Relaxed structures from a DFT study of the coincidence interface of Ir(111) with N-terminated TiN(111)

They can include metastable forms and reference structures, such as a clean host or a free molecule. Learned potentials proposed many of the starting structures, and made any amorphous part.

A periodic cell (Ir94N52Ti39), relaxed in r2SCAN with the first 42 atoms held:
185
Lattice="10.8748 0 0 -5.4374 9.4178 0 0.0246 1.0838 21.7513" pbc="T T T"
Ir 9.205 2.007 0.864
Ir 1.084 2.062 0.894
Ir 3.817 2.19 0.889
Ir 6.509 2.284 0.884
Ir -0.343 4.347 0.884
Ir 2.368 4.483 0.885
Ir 5.148 4.603 0.862
Ir -1.439 6.825 0.864
Ir 1.16 6.84 0.931
Ir 3.833 6.845 0.932
Ir 6.738 6.797 0.888
Ir 5.262 9.073 0.886
Ir -2.873 9.174 0.894
Ir 2.486 9.166 0.926
Ir -0.163 9.286 0.882
Ir 7.928 4.478 1.042
Ti 2.505 2.425 19.732
Ti -0.409 1.743 19.798
Ti 5.468 3.04 19.756
Ti 8.428 3.881 19.845
Ti 0.479 4.67 19.782
Ti 3.389 5.272 19.77
Ti 6.262 5.952 19.842
Ti 1.255 7.512 19.776
Ti 4.16 8.182 19.774
Ti -3.866 8.955 19.78
Ti -0.899 9.644 19.797
Ti 2.113 10.361 19.767
Ti -1.74 6.808 19.864
N 5.825 1.366 20.718
N 0.884 2.955 20.661
N 3.794 3.553 20.655
N 6.695 4.219 20.74
N -1.159 5.136 20.746
N 1.765 5.807 20.723
N -3.465 7.292 20.747
N 5.375 9.483 20.725
N -2.586 10.158 20.661
N 8.801 2.199 20.785
N 4.616 6.474 20.773
N -0.461 7.974 20.771
N 2.506 8.688 20.94
Ir -0.228 1.309 3.081
Ir 2.493 1.339 3.067
Ir 7.894 1.321 3.076
Ir 5.189 1.37 3.077
Ir -1.596 3.646 3.117
Ir 1.109 3.663 3.079
Ir 3.827 3.706 3.074
Ir 6.528 3.72 3.113
Ir -0.198 6.029 3.08
Ir 2.484 6.031 3.103
Ir -2.894 6.067 3.122
Ir 5.221 6.078 3.074
Ir -4.259 8.4 3.08
Ir -1.557 8.415 3.085
Ir 1.127 8.411 3.107
Ir 3.867 8.394 3.102
Ir 9.29 0.545 5.291
Ir 1.13 0.556 5.304
Ir 3.841 0.563 5.316
Ir 6.568 0.555 5.292
Ir -0.233 2.901 5.306
Ir 2.488 2.91 5.292
Ir 5.207 2.909 5.301
Ir 7.927 2.898 5.311
Ir -1.584 5.254 5.326
Ir 1.14 5.26 5.303
Ir 3.861 5.263 5.291
Ir 6.579 5.257 5.302
Ir -2.945 7.613 5.32
Ir -0.214 7.623 5.321
Ir 2.503 7.615 5.299
Ir 5.22 7.614 5.29
Ir 1.141 2.121 7.532
Ir 3.845 2.131 7.527
Ir 6.559 2.124 7.526
Ir 9.294 2.118 7.531
Ir -0.206 4.478 7.523
Ir 2.505 4.486 7.513
Ir 5.216 4.469 7.523
Ir 7.943 4.473 7.534
Ir -1.576 6.835 7.519
Ir 1.14 6.837 7.522
Ir 3.859 6.824 7.53
Ir 6.576 6.818 7.523
Ir -2.95 9.189 7.527
Ir -0.238 9.196 7.526
Ir 2.485 9.192 7.53
Ir 5.208 9.175 7.525
Ir -0.218 1.348 9.719
Ir 7.893 1.337 9.73
Ir -1.546 3.693 9.728
Ir 3.881 3.702 9.734
Ir -2.927 6.022 9.734
Ir -0.206 6.068 9.739
Ir 2.525 6.072 9.743
Ir -4.323 8.36 9.731
Ir -1.623 8.411 9.747
Ir 1.094 8.429 9.733
Ir 3.859 8.37 9.724
Ir 2.465 1.37 9.777
Ir 5.164 1.362 9.759
Ir 1.194 3.739 9.755
Ir 6.576 3.665 9.756
Ir 5.224 5.976 9.761
Ir 3.831 9.955 11.825
Ir 6.422 0.7 11.912
Ir 8.104 2.825 11.922
Ir -0.013 2.909 11.926
Ir 2.72 3.118 11.912
Ir 6.682 5.109 11.904
Ir -1.506 5.231 11.905
Ir 1.216 5.381 11.903
Ir 5.104 7.377 11.933
Ir -3.017 7.536 11.907
Ir -0.278 7.694 11.904
Ir 2.435 7.789 11.915
Ir -4.481 9.81 11.938
Ir -1.781 9.986 11.94
N 3.718 3.605 13.627
N 5.921 1.399 13.737
N 4.623 6.564 13.72
N 5.454 9.452 13.742
N 8.739 2.178 13.763
N 0.76 2.859 13.788
N 6.658 4.408 13.772
N 1.64 5.744 13.819
N 2.536 8.642 13.767
N -2.455 10.087 13.833
N -1.304 5.081 13.883
N -3.316 7.274 13.868
N -0.378 7.918 13.878
Ti 4.241 1.922 14.584
Ti 4.94 4.844 14.598
Ti 1.275 1.17 14.749
Ti 7.082 2.693 14.697
Ti 2.064 4.036 14.657
Ti 2.93 6.976 14.71
Ti -0.882 3.362 14.769
Ti 7.901 5.582 14.785
Ti -0.001 6.221 14.773
Ti 5.849 7.75 14.753
Ti -2.027 8.424 14.778
Ti 0.89 9.153 14.759
Ti 3.766 9.906 14.777
N 2.507 2.414 16.034
N 5.427 3.126 16.015
N 3.36 5.298 16.026
N 7.531 0.95 16.058
N -0.43 1.692 16.064
N 8.347 3.858 16.089
N 0.408 4.582 16.088
N 6.266 6.039 16.081
N -1.679 6.755 16.127
N 1.268 7.473 16.09
N 4.188 8.205 16.055
N -3.769 8.933 16.091
N -0.825 9.649 16.074
Ti 5.861 1.4 17.236
Ti 0.801 2.907 17.243
Ti 3.782 3.613 17.188
Ti -2.505 10.144 17.235
Ti 8.74 2.155 17.275
Ti 6.683 4.336 17.268
Ti -1.271 5.078 17.306
Ti 1.716 5.793 17.255
Ti 4.623 6.532 17.255
Ti -3.363 7.262 17.299
Ti -0.391 7.942 17.302
Ti 2.529 8.668 17.272
Ti 5.403 9.443 17.269
N 1.244 1.213 18.421
N 4.184 1.916 18.405
N 2.109 4.102 18.409
N 5.021 4.815 18.433
N 7.108 2.635 18.457
N -0.841 3.383 18.458
N 7.937 5.549 18.499
N 0.018 6.284 18.47
N 2.933 6.998 18.471
N 5.833 7.727 18.466
N -2.096 8.447 18.459
N 0.844 9.167 18.474
N 3.754 9.895 18.48

A slab (Ir93N52Ti39), relaxed in r2SCAN with the first 42 atoms held:
184
Lattice="10.8748 0 0 -5.4374 9.4178 0 0 0 33.0601" pbc="T T F"
Ti 7.55 0.943 12.635
Ti 2.505 2.425 12.6
Ti 5.468 3.04 12.625
Ti 3.389 5.272 12.638
Ti 1.255 7.512 12.644
Ti 4.16 8.182 12.642
Ti -3.866 8.955 12.649
Ti 4.538 0.226 12.665
Ti -0.409 1.743 12.666
Ti 8.428 3.881 12.713
Ti 0.479 4.67 12.651
Ti 6.262 5.952 12.71
Ti -1.74 6.808 12.732
N 2.852 0.74 13.529
N 0.884 2.955 13.529
N 3.794 3.553 13.523
N 10.813 0.065 13.593
N 5.825 1.366 13.586
N 6.695 4.219 13.608
N -1.159 5.136 13.614
N 1.765 5.807 13.591
N 4.616 6.474 13.641
N -3.465 7.292 13.616
N -0.461 7.974 13.639
N 8.801 2.199 13.653
N 2.506 8.688 13.808
Ir -0.15 0.739 15.506
Ir 2.589 0.84 15.513
Ir 7.948 0.832 15.546
Ir 5.299 0.952 15.502
Ir -1.645 3.09 15.483
Ir 1.109 3.146 15.513
Ir 3.842 3.274 15.508
Ir 6.533 3.368 15.503
Ir -0.319 5.431 15.503
Ir 2.393 5.567 15.504
Ir 5.172 5.687 15.481
Ir -4.112 7.881 15.508
Ir -1.414 7.909 15.484
Ir 1.184 7.924 15.551
Ir 3.858 7.929 15.552
Ir -2.922 5.562 15.662
N 2.923 0.715 6.702
N 5.855 1.442 6.708
N 8.778 2.173 6.715
N 0.829 2.897 6.703
N 3.765 3.619 6.699
N 6.694 4.344 6.715
N -1.26 5.071 6.718
N 1.669 5.795 6.709
N 4.603 6.517 6.713
N -3.35 7.237 6.718
N -0.424 7.96 6.716
N 2.507 8.689 6.711
N 5.432 9.413 6.71
Ti 1.251 1.207 7.438
Ti 4.178 1.926 7.433
Ti 2.09 4.101 7.435
Ti 5.019 4.828 7.448
Ti 2.929 6.999 7.449
Ti 9.196 0.482 7.451
Ti 7.101 2.653 7.455
Ti -0.844 3.379 7.455
Ti -2.931 5.551 7.466
Ti -0.001 6.269 7.46
Ti 5.857 7.729 7.458
Ti -2.094 8.445 7.455
Ti 0.832 9.167 7.45
N 4.593 0.233 8.986
N 7.528 0.961 8.991
N -0.421 1.692 8.986
N 2.507 2.41 8.976
N 5.443 3.137 8.986
N 8.365 3.868 9.007
N 0.409 4.59 8.992
N 3.348 5.305 8.981
N 6.278 6.029 9.006
N -1.683 6.755 9.011
N 1.25 7.482 8.993
N 4.18 8.205 8.991
N -3.768 8.923 8.993
Ti 10.838 0.026 10.108
Ti 2.918 0.706 10.073
Ti 5.847 1.398 10.101
Ti 8.748 2.166 10.125
Ti 0.818 2.911 10.076
Ti 3.781 3.62 10.064
Ti 6.693 4.333 10.117
Ti -1.254 5.077 10.127
Ti 1.711 5.805 10.103
Ti 4.615 6.544 10.121
Ti -3.358 7.244 10.125
Ti -0.403 7.938 10.131
Ti 2.51 8.685 10.112
N 9.193 0.479 11.337
N 1.239 1.211 11.283
N 4.181 1.914 11.276
N 7.115 2.634 11.322
N -0.84 3.384 11.317
N 2.101 4.108 11.279
N 5.025 4.82 11.307
N 0.011 6.287 11.328
N 2.931 7.005 11.335
N 5.836 7.728 11.326
N -2.102 8.445 11.318
N 0.839 9.165 11.337
N -2.931 5.55 11.359
Ir 1.195 0.066 17.7
Ir 3.901 0.079 17.714
Ir 6.59 0.082 17.725
Ir 9.327 0.064 17.723
Ir -0.204 2.393 17.701
Ir 2.516 2.42 17.693
Ir 7.919 2.409 17.695
Ir 5.213 2.455 17.7
Ir -1.569 4.727 17.738
Ir 1.135 4.745 17.701
Ir 3.847 4.79 17.705
Ir 6.552 4.804 17.735
Ir -2.876 7.149 17.743
Ir -0.176 7.113 17.711
Ir 2.506 7.117 17.729
Ir 5.238 7.162 17.698
Ir 1.157 1.636 19.923
Ir 3.873 1.647 19.94
Ir 6.592 1.646 19.914
Ir 9.31 1.633 19.919
Ir -0.21 3.985 19.926
Ir 2.51 3.987 19.933
Ir 5.235 3.997 19.941
Ir 7.949 3.989 19.929
Ir -1.568 6.343 19.946
Ir 1.159 6.338 19.932
Ir 6.589 6.345 19.929
Ir 3.872 6.351 19.931
Ir -2.919 8.692 19.939
Ir -0.189 8.707 19.94
Ir 2.519 8.699 19.918
Ir 5.239 8.699 19.912
Ir -0.209 0.852 22.145
Ir 7.955 0.853 22.15
Ir -4.279 7.921 22.145
Ir 2.512 0.861 22.158
Ir 5.243 0.854 22.155
Ir -1.569 3.203 22.152
Ir 1.162 3.205 22.151
Ir 3.873 3.201 22.168
Ir 6.582 3.211 22.15
Ir -0.2 5.549 22.158
Ir -2.922 5.56 22.158
Ir 2.513 5.568 22.163
Ir 5.235 5.563 22.167
Ir -1.564 7.912 22.171
Ir 1.165 7.92 22.16
Ir 3.877 7.909 22.15
Ir 1.134 0.066 24.344
Ir 3.892 0.068 24.341
Ir -1.578 4.758 24.349
Ir 1.175 4.784 24.344
Ir -2.924 7.13 24.334
Ir -0.191 7.142 24.339
Ir 6.609 0.077 24.356
Ir 9.313 0.073 24.371
Ir -0.237 2.403 24.386
Ir 2.532 2.431 24.356
Ir 7.953 2.42 24.375
Ir 5.229 2.466 24.394
Ir 3.881 4.782 24.394
Ir 6.542 4.773 24.394
Ir 2.552 7.107 24.389
Ir 5.208 7.092 24.388
Ir 1.174 1.601 26.494
Ir 3.846 1.604 26.501
Ir 6.618 1.666 26.482
Ir 2.387 3.917 26.489
Ir -0.225 4.026 26.494
Ir 7.925 3.958 26.484
Ir -1.547 6.345 26.521
Ir 1.115 6.336 26.497
Ir 6.71 6.416 26.488
Ir -2.913 8.711 26.523
Ir -0.167 8.721 26.524
Ir 2.556 8.704 26.481
Ir 5.191 8.696 26.484

A slab (Ir93N52Ti39), relaxed in r2SCAN with the first 42 atoms held:
184
Lattice="10.8748 0 0 -5.4374 9.4178 0 0 0 32.6319" pbc="T T F"
Ti 2.505 2.425 14.329
Ti 4.538 0.226 14.394
Ti 7.55 0.943 14.364
Ti -0.409 1.743 14.395
Ti 5.468 3.04 14.353
Ti 8.428 3.881 14.442
Ti 0.479 4.67 14.379
Ti 3.389 5.272 14.367
Ti 6.262 5.952 14.439
Ti 1.255 7.512 14.373
Ti 4.16 8.182 14.37
Ti -3.866 8.955 14.377
Ti -1.74 6.808 14.461
N 10.813 0.065 15.322
N 2.852 0.74 15.257
N 5.825 1.366 15.315
N 0.884 2.955 15.258
N 3.794 3.553 15.252
N 6.695 4.219 15.337
N -1.159 5.136 15.343
N 1.765 5.807 15.32
N -3.465 7.292 15.344
N 8.801 2.199 15.382
N 4.616 6.474 15.37
N -0.461 7.974 15.368
N 2.506 8.688 15.537
Ir -0.15 0.739 17.235
Ir 2.589 0.84 17.242
Ir 5.299 0.952 17.23
Ir -1.645 3.09 17.212
Ir 1.109 3.146 17.242
Ir 3.842 3.274 17.237
Ir 6.533 3.368 17.232
Ir -0.319 5.431 17.232
Ir 2.393 5.567 17.233
Ir 5.172 5.687 17.21
Ir -4.112 7.881 17.236
Ir -1.414 7.909 17.212
Ir 7.948 0.832 17.275
Ir 1.184 7.924 17.279
Ir 3.858 7.929 17.28
Ir -2.922 5.562 17.39
Ir 2.907 0.313 6.544
Ir 5.318 1.056 6.542
Ir -1.197 5.334 6.499
Ir -3.116 7.198 6.478
Ir -0.619 7.917 6.477
Ir 3.378 2.917 6.599
Ir 9.032 2.888 6.634
Ir 0.872 3.561 6.567
Ir 7.212 4.674 6.589
Ir 1.216 6.116 6.566
Ir 5.326 6.401 6.585
Ir 1.828 8.622 6.612
Ir -4.95 8.94 6.605
N 10.837 0.034 8.344
N 5.872 1.478 8.334
N 8.758 2.112 8.335
N 3.798 3.664 8.288
N 4.558 6.513 8.322
N 2.581 8.696 8.338
N 2.869 0.665 8.44
N 0.806 2.865 8.358
N 6.664 4.293 8.395
N -1.235 5.146 8.44
N 1.706 5.838 8.399
N -3.276 7.224 8.433
N -0.471 7.948 8.436
Ti 4.148 1.919 9.214
Ti 2.069 4.127 9.234
Ti 9.199 0.489 9.345
Ti 7.087 2.636 9.335
Ti -0.879 3.385 9.278
Ti 5.003 4.803 9.313
Ti 2.981 7.005 9.345
Ti 5.881 7.72 9.27
Ti 0.852 9.152 9.263
Ti 1.225 1.224 9.356
Ti -2.947 5.524 9.383
Ti 0.014 6.292 9.436
Ti -2.087 8.431 9.476
N 4.61 0.249 10.65
N 7.527 0.958 10.65
N 2.515 2.407 10.632
N 5.439 3.131 10.647
N 3.343 5.3 10.638
N -0.429 1.703 10.655
N 8.372 3.854 10.662
N 0.422 4.579 10.654
N 6.268 6.041 10.652
N -1.676 6.748 10.711
N 1.262 7.511 10.663
N 4.186 8.21 10.656
N -3.8 8.917 10.672
Ti 5.844 1.407 11.817
Ti 0.812 2.92 11.816
Ti 3.773 3.621 11.788
Ti 1.718 5.806 11.847
Ti 4.616 6.538 11.845
Ti 2.496 8.691 11.849
Ti 5.415 9.416 11.847
Ti 2.913 0.717 11.852
Ti 8.771 2.177 11.858
Ti 6.699 4.336 11.875
Ti -1.255 5.092 11.884
Ti -3.355 7.235 11.883
Ti -0.403 7.953 11.898
N 1.239 1.217 13.015
N 4.179 1.916 13.006
N -0.838 3.382 13.049
N 2.105 4.11 13.007
N 5.027 4.816 13.033
N 9.189 0.482 13.067
N 7.114 2.635 13.051
N -2.934 5.546 13.1
N 0.021 6.289 13.069
N 2.936 7.007 13.066
N 5.826 7.73 13.062
N -2.104 8.452 13.059
N 0.844 9.173 13.07
Ir 1.197 0.064 19.431
Ir 3.902 0.081 19.434
Ir -0.205 2.39 19.434
Ir 2.515 2.421 19.42
Ir 7.92 2.408 19.428
Ir 5.215 2.457 19.428
Ir 1.134 4.742 19.429
Ir 3.849 4.791 19.432
Ir -0.174 7.109 19.428
Ir 5.239 7.163 19.428
Ir 6.591 0.082 19.454
Ir 9.326 0.063 19.456
Ir -1.571 4.725 19.467
Ir 6.554 4.807 19.467
Ir -2.873 7.148 19.469
Ir 2.506 7.119 19.456
Ir 1.158 1.636 21.664
Ir 3.875 1.638 21.664
Ir 6.595 1.641 21.656
Ir 9.312 1.632 21.657
Ir -0.208 3.988 21.666
Ir 2.515 3.99 21.663
Ir 5.236 3.996 21.666
Ir 7.953 3.992 21.674
Ir -1.562 6.344 21.675
Ir 1.153 6.344 21.657
Ir 3.873 6.348 21.657
Ir 6.596 6.345 21.674
Ir -2.916 8.696 21.667
Ir -0.198 8.701 21.657
Ir 2.516 8.7 21.662
Ir 5.239 8.697 21.656
Ir -0.202 0.853 23.866
Ir 2.519 0.856 23.872
Ir 5.235 0.851 23.866
Ir 7.951 0.853 23.872
Ir -1.563 3.202 23.874
Ir 1.16 3.202 23.872
Ir 3.872 3.206 23.872
Ir 6.586 3.205 23.872
Ir -2.92 5.56 23.889
Ir -0.196 5.554 23.873
Ir 2.518 5.56 23.866
Ir 5.233 5.564 23.873
Ir -4.277 7.923 23.872
Ir -1.557 7.915 23.874
Ir 1.158 7.912 23.872
Ir 3.879 7.917 23.871
Ir 1.159 0.071 26.044
Ir 3.875 0.063 26.045
Ir 6.594 0.066 26.038
Ir 9.314 0.068 26.037
Ir -0.204 2.424 26.045
Ir 2.517 2.421 26.05
Ir 5.231 2.42 26.044
Ir 7.949 2.42 26.042
Ir -1.563 4.775 26.047
Ir 1.161 4.772 26.044
Ir 3.88 4.776 26.045
Ir 6.596 4.778 26.047
Ir -2.919 7.128 26.047
Ir -0.198 7.126 26.042
Ir 2.519 7.129 26.038
Ir 5.238 7.135 26.042

A slab (Ir96N52Ti39), relaxed in r2SCAN with the first 42 atoms held:
187
Lattice="10.8748 0 0 -5.4374 9.4178 0 0 0 33.0875" pbc="T T F"
Ti 7.557 0.954 12.64
Ti 2.511 2.416 12.6
Ti 5.473 3.044 12.641
Ti 0.486 4.668 12.641
Ti 1.255 7.517 12.64
Ti 4.159 8.195 12.64
Ti -3.864 8.955 12.641
Ti 4.546 0.226 12.657
Ti -0.403 1.749 12.657
Ti 8.439 3.893 12.718
Ti 3.391 5.273 12.657
Ti 6.264 5.962 12.718
Ti -1.732 6.811 12.718
N 2.855 0.738 13.527
N 0.886 2.957 13.527
N 3.792 3.553 13.527
N 10.818 0.07 13.59
N 5.826 1.365 13.59
N 8.81 2.207 13.644
N 6.703 4.225 13.612
N -1.152 5.142 13.612
N 1.763 5.813 13.59
N 4.618 6.484 13.644
N -3.456 7.299 13.612
N -0.457 7.976 13.644
N 2.511 8.695 13.808
Ir -0.154 0.737 15.504
Ir 2.586 0.837 15.512
Ir 7.943 0.823 15.549
Ir 5.297 0.948 15.504
Ir -1.647 3.082 15.483
Ir 1.106 3.141 15.512
Ir 3.841 3.27 15.512
Ir 6.532 3.364 15.505
Ir -0.321 5.425 15.505
Ir 2.389 5.563 15.504
Ir 5.166 5.684 15.483
Ir -4.116 7.877 15.505
Ir -1.424 7.9 15.483
Ir 1.174 7.917 15.549
Ir 3.853 7.926 15.549
Ir -2.926 5.555 15.662
N 10.874 0 6.71
N 2.928 0.721 6.702
N 5.859 1.448 6.71
N 8.782 2.179 6.715
N 0.835 2.903 6.702
N 3.771 3.625 6.702
N 6.698 4.349 6.718
N -1.256 5.075 6.718
N 1.675 5.8 6.71
N 4.607 6.522 6.715
N -3.346 7.242 6.718
N -0.419 7.966 6.715
N 2.511 8.695 6.711
Ti 1.255 1.211 7.436
Ti 4.182 1.931 7.436
Ti 2.095 4.106 7.436
Ti 9.2 0.488 7.45
Ti 7.106 2.659 7.458
Ti -0.838 3.383 7.453
Ti 5.023 4.833 7.453
Ti -2.926 5.555 7.467
Ti 0.003 6.274 7.458
Ti 2.934 7.005 7.45
Ti 5.861 7.733 7.458
Ti -2.089 8.45 7.453
Ti 0.836 9.173 7.45
N 4.597 0.239 8.984
N 7.531 0.967 8.992
N -0.417 1.698 8.984
N 2.511 2.416 8.977
N 5.447 3.143 8.991
N 8.368 3.873 9.008
N 0.414 4.595 8.991
N 3.353 5.311 8.984
N 6.282 6.034 9.008
N -1.679 6.76 9.008
N 1.255 7.488 8.992
N 4.184 8.21 8.992
N -3.765 8.928 8.991
Ti 10.842 0.03 10.104
Ti 2.922 0.708 10.071
Ti 5.849 1.406 10.104
Ti 8.753 2.173 10.126
Ti 0.826 2.914 10.071
Ti 3.785 3.626 10.071
Ti 6.697 4.339 10.123
Ti -1.247 5.08 10.123
Ti 1.716 5.812 10.104
Ti 4.617 6.55 10.126
Ti -3.354 7.247 10.123
Ti -0.399 7.943 10.126
Ti 2.511 8.695 10.112
N 9.195 0.484 11.336
N 1.243 1.216 11.279
N 4.184 1.918 11.279
N 7.117 2.64 11.326
N -0.835 3.391 11.314
N 2.105 4.114 11.279
N 5.028 4.826 11.314
N 0.014 6.293 11.326
N 2.933 7.011 11.336
N 5.839 7.734 11.326
N -2.098 8.449 11.314
N 0.842 9.171 11.336
N -2.926 5.555 11.358
Ir 1.191 0.061 17.701
Ir 3.895 0.075 17.705
Ir 6.584 0.076 17.729
Ir 9.323 0.059 17.729
Ir -0.208 2.388 17.705
Ir 2.511 2.416 17.692
Ir 7.917 2.403 17.702
Ir 5.211 2.45 17.701
Ir -1.573 4.722 17.741
Ir 1.131 4.737 17.701
Ir 3.846 4.785 17.705
Ir 6.55 4.8 17.741
Ir -2.881 7.144 17.741
Ir -0.181 7.104 17.702
Ir 2.501 7.113 17.729
Ir 5.234 7.159 17.702
Ir 1.154 1.631 19.932
Ir 3.87 1.634 19.932
Ir 6.587 1.637 19.923
Ir 9.305 1.627 19.924
Ir -0.213 3.981 19.934
Ir 2.509 3.984 19.932
Ir 5.228 3.992 19.934
Ir 7.946 3.985 19.941
Ir -1.565 6.339 19.941
Ir 1.148 6.335 19.923
Ir 3.868 6.344 19.924
Ir 6.589 6.343 19.941
Ir -2.92 8.693 19.934
Ir -0.203 8.695 19.924
Ir 2.511 8.695 19.927
Ir 5.236 8.694 19.923
Ir -0.209 0.848 22.154
Ir 5.229 0.845 22.154
Ir 7.946 0.846 22.158
Ir 2.513 0.851 22.158
Ir -1.57 3.201 22.159
Ir 1.155 3.197 22.158
Ir 3.865 3.2 22.158
Ir 6.583 3.2 22.158
Ir -2.926 5.555 22.17
Ir -0.204 5.551 22.158
Ir 2.512 5.555 22.154
Ir 5.231 5.558 22.159
Ir -4.283 7.915 22.158
Ir -1.566 7.908 22.159
Ir 1.153 7.908 22.158
Ir 3.871 7.912 22.158
Ir 1.152 0.064 24.365
Ir 3.869 0.059 24.366
Ir 6.587 0.062 24.362
Ir 9.309 0.064 24.362
Ir -0.209 2.418 24.366
Ir 2.511 2.416 24.378
Ir 5.227 2.415 24.365
Ir 7.946 2.416 24.364
Ir -1.566 4.77 24.37
Ir 1.154 4.769 24.365
Ir 3.873 4.771 24.366
Ir 6.588 4.77 24.37
Ir -2.926 7.126 24.37
Ir -0.207 7.123 24.364
Ir 2.512 7.123 24.362
Ir 5.231 7.127 24.364
Ir 1.152 1.631 26.539
Ir 3.871 1.632 26.539
Ir 6.589 1.629 26.536
Ir 9.307 1.629 26.536
Ir -0.21 3.986 26.537
Ir 2.51 3.985 26.539
Ir 5.231 3.988 26.537
Ir 7.946 3.984 26.536
Ir -1.565 6.339 26.536
Ir 1.154 6.342 26.536
Ir 3.869 6.342 26.536
Ir 6.589 6.343 26.536
Ir -2.926 8.692 26.537
Ir -0.205 8.695 26.536
Ir 2.511 8.695 26.534
Ir 5.227 8.696 26.536
